Relaxed point defects in GaAs (P63mc)

Each is one defect in a periodic cell, named by the atoms that it adds and removes. Nearby atoms may have rearranged, and its site needn't be the most stable one. Unless it was free, the lattice is the bulk crystal's, which may come from another functional.

One interstitial H atom (As24Ga24H, charge +1), loosely relaxed in HSE06:
49
Lattice="7.988 0 -6.5872 -3.994 6.9178 -6.5872 3.994 6.9178 6.5872" pbc="T T T"
Ga 4.027 4.64 -9.856
As 3.964 4.614 -7.4
As 1.991 8.081 -7.436
As 5.963 8.057 -7.386
H 6.716 1.861 -6.848
Ga 1.969 5.778 -6.585
Ga 0.02 9.226 -6.574
Ga 3.965 9.219 -6.577
Ga 7.938 9.221 -6.572
Ga 5.943 5.759 -6.529
Ga 5.957 12.589 -6.523
As 4.008 2.352 -4.113
As -1.973 5.791 -4.088
As 2.032 5.816 -4.124
As 6.008 5.8 -4.083
As 0.029 9.261 -4.112
As 4.009 9.264 -4.12
As 7.985 9.267 -4.117
As 6.016 12.71 -4.087
As 8.057 2.355 -4.04
Ga 2.027 1.184 -3.305
Ga 6.008 1.187 -3.314
Ga 0.051 4.662 -3.301
Ga 4.013 4.656 -3.274
Ga 8.021 4.676 -3.259
Ga 2.03 8.115 -3.284
Ga 5.996 8.112 -3.281
Ga 4.015 11.561 -3.271
Ga -1.927 8.088 -3.247
As 9.641 7.91 -0.927
As 2.041 1.107 -0.839
As 3.964 4.612 -0.816
As 7.943 4.608 -0.808
As -0.014 4.699 -0.832
As 1.953 8.105 -0.822
As 5.885 8.059 -0.821
As -0.025 11.53 -0.818
As 3.97 11.538 -0.81
Ga 1.999 5.817 0.013
Ga 5.949 5.756 0.028
Ga 3.924 9.237 0.024
Ga 7.809 9.249 0.031
Ga 1.966 12.649 0.047
Ga 0.432 2.559 0.169
As 2.026 5.791 2.472
As 6.016 5.794 2.486
As 4.018 9.272 2.493
Ga 2.011 8.115 3.215
Ga 4.025 4.646 3.308

One interstitial H atom (As24Ga24H, atomic moments summing to 0.5 μB), loosely relaxed in HSE06:
49
Lattice="7.988 0 -6.5872 -3.994 6.9178 -6.5872 3.994 6.9178 6.5872" pbc="T T T"
Ga 4.027 4.658 -9.859
As 3.983 4.629 -7.396
As 1.994 8.062 -7.423
As 5.965 8.067 -7.38
H 6.855 1.69 -6.941
Ga -2.022 5.789 -6.559
Ga 1.972 5.766 -6.577
Ga 0.038 9.237 -6.563
Ga 3.954 9.193 -6.561
Ga 7.935 9.25 -6.587
Ga 5.986 5.766 -6.541
Ga 5.918 12.585 -6.549
As 4.026 2.35 -4.11
As -1.968 5.805 -4.097
As 2.03 5.812 -4.112
As 6.022 5.808 -4.083
As 0.036 9.267 -4.099
As 4.017 9.26 -4.102
As 7.975 9.287 -4.136
As 6.014 12.726 -4.101
As 8.074 2.38 -4.033
Ga 2.034 1.205 -3.272
Ga 6.047 1.205 -3.307
Ga 0.041 4.66 -3.276
Ga 4.026 4.656 -3.275
Ga 2.033 8.117 -3.27
Ga 6.013 8.118 -3.259
Ga 4.023 11.569 -3.266
Ga 8.034 4.682 -3.236
Ga -1.937 8.104 -3.242
As 9.45 7.788 -1.034
As 2.063 1.174 -0.813
As 3.977 4.623 -0.816
As 7.919 4.564 -0.791
As 0.023 4.693 -0.818
As 1.952 8.116 -0.81
As 5.882 8.092 -0.799
As 3.964 11.54 -0.801
As -0.024 11.561 -0.82
Ga 2.001 5.813 0.001
Ga 5.959 5.781 0.027
Ga 3.917 9.246 0.049
Ga 7.846 9.255 0.027
Ga 0.261 2.479 0.135
As 2.034 5.779 2.451
As 6.026 5.817 2.489
As 3.999 9.264 2.517
Ga 1.967 8.087 3.209
Ga 4.038 4.66 3.306

One interstitial H atom (As24Ga24H, charge -1), relaxed in HSE06:
49
Lattice="7.988 0 -6.5872 -3.994 6.9178 -6.5872 3.994 6.9178 6.5872" pbc="T T T"
Ga 2.14 8.116 -9.928
Ga 5.922 8.1 -9.937
As 5.969 8.007 -7.459
As 3.963 4.539 -7.448
As 1.976 8.016 -7.449
Ga 1.97 5.708 -6.613
Ga 5.969 5.694 -6.65
Ga 3.972 9.115 -6.57
Ga -0.021 9.162 -6.599
Ga 7.956 9.167 -6.612
Ga 5.946 12.629 -6.575
Ga 7.96 2.233 -6.494
As 5.917 5.753 -4.203
As 4.038 2.25 -4.143
As 8.027 2.538 -4.064
As -1.986 5.763 -4.134
As 2.013 5.76 -4.143
As 0.007 9.186 -4.133
As 4.02 9.231 -4.117
As 8.017 9.194 -4.149
As 6.027 12.7 -4.118
Ga 2.026 1.151 -3.297
Ga 0.023 4.624 -3.304
Ga 3.992 4.557 -3.326
Ga 6.021 8.028 -3.316
Ga 2.034 8.07 -3.311
Ga 0.04 11.489 -3.305
Ga 4.028 11.542 -3.314
Ga 8.01 11.5 -3.326
Ga 8.008 5.312 -3.044
H 7.969 6.824 -2.364
As 3.984 4.552 -0.86
As 5.965 8.006 -0.855
As 1.964 1.111 -0.833
As -0.01 4.533 -0.846
As 7.963 4.503 -0.758
As 1.978 8.025 -0.849
As 9.993 8.014 -0.847
As -0.033 11.486 -0.841
As 3.968 11.474 -0.848
Ga 1.979 5.707 -0.044
Ga 5.978 5.701 0.007
Ga 7.971 9.142 -0.028
Ga 3.984 9.166 -0.013
Ga 1.969 12.632 -0.012
As 2.112 5.778 2.398
As 4.035 9.246 2.446
As 6.008 5.759 2.47
Ga 2.054 8.061 3.27
